Relaxed surfaces of RbCsAlInSe4 (P4/nbm)

Miller indices refer to the conventional cell with roughly a = 8.5 Å, c = 6.8 Å. A slab's termination, or an adsorbate's site, needn't be the most stable one. Unless it was free, the lattice is the bulk crystal's, which may come from another functional.

A (110) slab (4 Al, 4 Cs, 4 In, 4 Rb and 16 Se atoms), relaxed in r2SCAN+rVV10:
32
Lattice="6.8081 0 0 0 11.8784 0 0 0 28.2584" pbc="T T F"
Cs 3.404 5.939 8.37
Rb 0 0 8.513
Se 1.513 2.979 9.27
Se 5.295 8.9 9.27
In 3.358 2.917 11.148
Se 5.188 4.807 11.131
Se 1.62 7.071 11.131
In 3.45 8.961 11.148
Se 5.225 1.106 11.185
Al 6.774 2.985 11.153
Al 0.034 8.893 11.153
Se 1.583 10.773 11.185
Se 1.53 2.966 13.009
Se 5.278 8.912 13.009
Rb 0 5.939 14.102
Cs 3.404 5.939 14.101
Rb 0 0 14.157
Cs 3.404 0 14.158
Se 5.278 2.973 15.25
Se 1.53 8.906 15.25
Se 1.62 1.132 17.127
Al 0.034 2.954 17.106
In 3.45 3.022 17.11
Se 1.583 4.834 17.073
Se 5.225 7.045 17.073
In 3.358 8.856 17.11
Al 6.774 8.924 17.106
Se 5.188 10.747 17.127
Se 5.295 2.961 18.988
Se 1.513 8.918 18.988
Rb 0 5.939 19.745
Cs 3.404 0 19.888

A (301) slab (8 Al, 8 Cs, 8 In, 8 Rb and 32 Se atoms), relaxed in r2SCAN+rVV10:
64
Lattice="8.3993 0 0 0 22.0839 0 0 0 26.691" pbc="T T F"
Cs 4.179 4.95 7.618
Rb 0.325 16.1 8.088
Se 2.859 20.953 8.15
Se 6.727 10.391 8.389
Se 3.356 16.902 9.052
Se 7.069 5.755 9.237
Al 3.728 19.094 9.278
In 7.3 8.171 9.521
Se 1.131 13.037 9.516
Se 5.488 2.216 9.584
Rb 3.783 10.524 10.002
Cs 8.312 21.607 9.994
In 4.138 0.069 10.095
Al 8.149 11.175 10.179
Se 5.385 19.932 10.728
Se 2.787 4.987 10.78
Se 0.935 9.16 10.784
Se 7.113 16.376 10.992
Cs 4.188 14.077 11.104
Rb 8.308 3.035 11.343
Al 4.165 3.117 11.431
In 8.363 14.159 11.598
Se 2.798 1.195 12.012
Se 5.485 8.432 12.101
Se 6.951 12.043 12.088
Se 1.35 19.217 12.176
In 4.16 6.246 12.595
Rb 4.234 17.225 12.643
Cs 0.004 6.214 12.664
Al 0.057 17.272 12.767
Se 5.477 4.069 13.231
Se 2.802 11.344 13.279
Se 1.397 15.346 13.412
Se 7.122 0.538 13.46
Al 4.142 9.418 13.924
Rb 8.365 9.466 14.048
Cs 4.196 20.476 14.026
In 0.039 20.445 14.096
Se 2.849 7.474 14.515
Se 5.648 14.647 14.603
Se 7.114 18.258 14.59
Se 1.402 3.412 14.679
In 4.236 12.531 15.093
Al 0.035 1.49 15.26
Rb 4.291 1.572 15.348
Cs 0.012 12.613 15.587
Se 5.486 10.315 15.699
Se 3.265 17.531 15.907
Se 1.412 21.703 15.911
Se 7.214 6.758 15.963
Al 4.449 15.516 16.512
In 0.061 4.538 16.596
Cs 4.287 5.083 16.697
Rb 0.417 16.167 16.689
Se 7.111 2.39 17.107
Se 3.068 13.654 17.175
In 5.299 18.52 17.17
Al 0.471 7.596 17.413
Se 5.53 20.935 17.454
Se 0.844 9.788 17.639
Se 5.872 16.3 18.302
Se 1.341 5.738 18.54
Rb 3.875 10.59 18.603
Cs 0.02 21.741 19.073

A (211) slab (8 Al, 8 Cs, 8 In, 8 Rb and 32 Se atoms), relaxed in r2SCAN+rVV10:
64
Lattice="10.8119 0 0 2.238 13.5069 0 0 0 27.8911" pbc="T T F"
Cs 1.39 1.19 7.951
Rb 2.555 7.927 8.118
Se 6.561 4.081 8.502
Se 7.474 10.963 8.629
Se 8.575 0.518 8.735
Se 9.884 7.096 8.774
Al 6.715 1.771 8.886
In 7.862 8.457 8.883
Se 3.508 11.389 9.054
Se 2.158 4.813 9.191
Se 4.566 1.085 9.58
Cs 11.018 10.462 9.632
Rb 9.878 3.594 9.748
Se 5.498 7.96 9.741
In 4.385 3.699 9.886
Al 5.517 10.391 9.91
Cs 7.707 5.636 11.535
Al 2.213 5.673 11.48
In 3.348 12.405 11.483
Rb 8.83 12.425 11.478
Se 2.275 8.093 11.662
Se 0.977 1.489 11.792
Se 5.539 11.182 12.197
Se 4.227 4.608 12.314
Se 7.788 2.125 12.355
Se 8.72 9.075 12.472
Se 11.032 5.165 12.743
Se 11.972 12.064 12.865
Al 9.796 0.977 13.092
In 10.903 7.769 13.065
Cs 4.411 1.004 13.158
Rb 5.535 7.749 13.172
Rb 2.204 3.055 14.719
Cs 3.327 9.8 14.733
In 7.648 3.035 14.826
Al 8.754 9.827 14.799
Se 8.816 12.247 15.026
Se 7.519 5.64 15.148
Se 9.83 1.729 15.419
Se 10.763 8.679 15.536
Se 3.511 6.196 15.577
Se 4.438 13.129 15.694
Se 6.761 9.315 16.099
Se 5.464 2.711 16.229
Al 5.526 5.131 16.411
Cs 10.844 5.168 16.356
In 6.629 11.906 16.408
Rb 11.959 11.886 16.414
Al 2.221 0.413 17.981
In 3.353 7.105 18.005
Se 2.24 2.844 18.15
Rb 8.672 7.21 18.143
Cs 7.532 0.342 18.259
Se 3.172 9.719 18.311
Se 5.58 5.991 18.7
Se 6.469 12.922 18.837
In 10.689 2.347 19.009
Al 11.836 9.033 19.005
Se 8.666 3.708 19.117
Se 9.976 10.286 19.156
Se 2.502 13.348 19.262
Se 1.178 6.723 19.389
Rb 5.184 2.877 19.773
Cs 6.349 9.614 19.94

A (201) slab (6 Al, 6 Cs, 6 In, 6 Rb and 24 Se atoms), relaxed in r2SCAN+rVV10 with the first 16 atoms held:
48
Lattice="8.3993 0 0 0 15.9984 0 0 0 25.7699" pbc="T T F"
Se 1.317 5.609 11.764
Se 2.883 13.608 11.764
Al 0 3.59 12.065
Rb 4.2 3.59 12.065
Rb 0 11.589 12.065
Al 4.2 11.589 12.065
Se 1.317 1.57 12.367
Se 2.883 9.569 12.367
Se 5.516 0.748 13.7
Se 7.083 8.747 13.7
In 0 6.487 13.853
Cs 4.2 6.487 13.853
Cs 0 14.486 13.853
In 4.2 14.486 13.853
Se 7.083 4.227 14.006
Se 5.516 12.226 14.006
Rb 0.224 5.123 8.219
Se 2.884 7.834 8.209
Rb 3.975 13.122 8.219
Se 1.316 15.834 8.209
Se 3.243 3.765 8.582
Se 0.956 11.764 8.582
Al 3.843 5.865 9.039
Al 0.356 13.864 9.039
Cs 4.196 0.655 10.112
Cs 0.004 8.654 10.112
Se 7.033 2.977 10.165
Se 5.566 10.976 10.165
In 0.003 0.793 10.269
In 4.197 8.792 10.269
Se 5.573 6.534 10.492
Se 7.026 14.533 10.492
Se 2.881 3.34 15.289
Se 1.318 11.339 15.289
Al 4.142 1.295 15.589
Al 0.058 9.294 15.589
Rb 8.361 1.588 15.836
Rb 4.238 9.587 15.836
Se 1.429 7.349 15.856
Se 2.77 15.348 15.856
In 4.616 4.146 16.994
In 7.983 12.145 16.994
Se 5.423 1.805 17.612
Se 5.059 6.441 17.643
Se 7.176 9.804 17.612
Se 7.54 14.44 17.643
Cs 8.308 6.525 18.796
Cs 4.291 14.524 18.796

A (100) slab (4 Al, 4 Cs, 4 In, 4 Rb and 16 Se atoms), relaxed in r2SCAN+rVV10:
32
Lattice="6.8081 0 0 0 8.3993 0 0 0 31.6123" pbc="T T F"
Se 5.269 1.353 8.21
Se 1.54 7.046 8.21
In 3.404 0 9.425
Cs 3.404 4.2 9.44
Al 0 0 9.482
Rb 0 4.2 9.672
Se 1.581 1.338 10.782
Se 5.227 7.062 10.782
Se 5.237 2.895 12.418
Se 1.571 5.504 12.418
Rb 0 0 13.667
Cs 3.404 0 13.666
Al 0 4.2 13.741
In 3.404 4.2 13.753
Se 1.557 2.873 15.051
Se 5.251 5.527 15.051
Se 5.251 1.327 16.561
Se 1.557 7.072 16.561
Al 0 0 17.871
In 3.404 0 17.859
Rb 0 4.2 17.945
Cs 3.404 4.2 17.946
Se 1.571 1.304 19.195
Se 5.237 7.095 19.195
Se 5.227 2.862 20.83
Se 1.581 5.537 20.83
Rb 0 0 21.94
Al 0 4.2 22.13
Cs 3.404 0 22.172
In 3.404 4.2 22.188
Se 1.54 2.847 23.402
Se 5.269 5.553 23.402

A (111) slab (6 Al, 6 Cs, 6 In, 6 Rb and 24 Se atoms), relaxed in r2SCAN+rVV10 with the first 20 atoms held:
48
Lattice="10.8119 0 0 4.2869 9.9257 0 0 0 29.8065" pbc="T T F"
Cs 1.119 0.736 12.666
Al 6.525 0.736 12.666
Al 3.262 5.698 12.666
Cs 8.668 5.698 12.666
Se 5.268 7.017 13.043
Se 3.303 3.496 13.692
Se 12.069 6.608 13.692
Se 9.747 2.854 14.712
Rb 6.525 4.289 14.903
In 11.931 4.289 14.903
In 8.668 9.252 14.903
Rb 14.074 9.252 14.903
Se 6.565 0.762 15.095
Se 2.198 0.12 16.115
Se 8.531 6.933 16.115
Se 4.519 6.525 16.764
Cs 4.382 2.88 17.141
Al 9.787 2.88 17.141
Al 6.525 7.843 17.141
Cs 11.931 7.843 17.141
Cs 6.973 3.014 7.988
Se 9.334 9.913 8.226
Al 7.559 8.688 8.854
Se 7.546 6.367 9.274
Se 5.396 9.456 9.301
Rb 11.007 7.324 9.981
Rb 3.295 2.278 10.219
Se 3.182 5.639 10.24
Se 10.739 3.589 10.414
In 5.28 7.103 10.432
In 8.911 2.229 11.235
Se 6.471 2.942 11.678
Se 12.82 9.697 11.739
Se 8.816 9.36 12.275
Se 11.783 4.181 17.531
Se 9.841 0.674 18.129
Se 7.779 3.845 18.068
In 7.401 1.387 18.571
Se 5.574 0.027 19.392
In 4.507 6.438 19.375
Rb 2.205 1.338 19.588
Se 6.605 7.903 19.567
Rb 9.592 6.218 19.826
Se 4.392 4.086 20.505
Se 13.054 7.174 20.532
Al 2.228 4.854 20.953
Se 11.265 3.629 21.58
Cs 9.34 0.601 21.818

A (212) slab (10 Al, 10 Cs, 10 In, 10 Rb and 40 Se atoms), relaxed in r2SCAN+rVV10 with the first 26 atoms held:
80
Lattice="10.8119 0 0 4.2869 17.6114 0 0 0 28.7011" pbc="T T F"
Se 3.303 13.36 12.264
Se 2.198 2.698 12.944
Cs 4.382 5.629 13.235
Al 9.787 5.629 13.235
Rb 6.525 14.435 13.235
In 11.931 14.435 13.235
Se 11.793 7 13.264
Se 9.747 12.998 13.414
Se 8.531 17.3 13.735
Se 7.782 6.77 13.996
Se 6.565 11.072 14.316
Al 2.238 0.829 14.496
Cs 7.644 0.829 14.496
In 4.382 9.635 14.496
Rb 9.787 9.635 14.496
Se 4.519 17.07 14.466
Se 9.828 3.76 14.787
Se 13.01 10.71 15.466
Rb 2.238 4.835 15.757
In 7.644 4.835 15.757
Cs 4.382 13.641 15.757
Al 9.787 13.641 15.757
Se 11.793 15.012 15.787
Se 5.46 3.398 15.937
Se 4.244 7.7 16.257
Se 7.782 14.781 16.518
Cs 8.702 9.515 7.677
Se 5.23 8.367 7.933
Rb 11.336 16.287 7.942
In 5.682 15.512 8.249
Se 14.004 14.509 8.438
Se 8.469 1.719 8.532
Al 3.408 7.412 8.821
Cs 1.21 2.396 8.929
Se 12.057 8.333 8.985
Rb 3.52 11.257 9.004
Se 10.73 12.619 9.229
Se 4.551 1.076 9.441
Al 6.688 1.966 9.845
Se 3.285 5.298 9.841
Rb 6.753 6.442 10.423
Se 6.443 12.335 10.558
Cs 8.726 15.421 10.596
In 11.861 6.382 10.75
In 8.938 11.778 10.663
Al 14.094 15.239 10.702
Se 5.255 16.586 10.787
Se 9.751 4.927 10.901
Se 8.548 9.317 11.353
Se 12.06 16.393 11.49
Rb 9.906 1.595 11.863
Se 6.556 3.063 11.923
Se 4.533 8.983 11.932
Cs 12.149 10.44 11.93
In 4.339 1.633 12.012
Al 6.464 10.388 12.011
In 0.108 0.133 16.946
Se 2.291 1.512 16.853
Se 11.094 7.488 16.998
Al 2.285 8.86 17.004
Rb 5.386 0.077 17.117
Cs 7.522 8.783 17.099
Se 9.873 11.737 17.242
In 7.506 12.535 17.794
Se 8.735 1.291 17.864
Al 5.604 4.15 18.161
Se 7.541 5.462 18.309
Se 5.459 11.503 18.584
Se 4.181 15.821 18.742
Cs 10.773 4.111 18.795
Rb 12.762 12.933 18.824
Al 12.869 16.819 18.937
Se 3.592 4.842 19.265
In 10.781 8.743 19.272
Se 2.387 9.552 19.315
Se 11.018 15.91 19.793
Se 4.783 2.805 19.936
Rb 5.406 7.994 20.027
Cs 7.474 16.765 19.959
Se 8.759 8.948 20.55
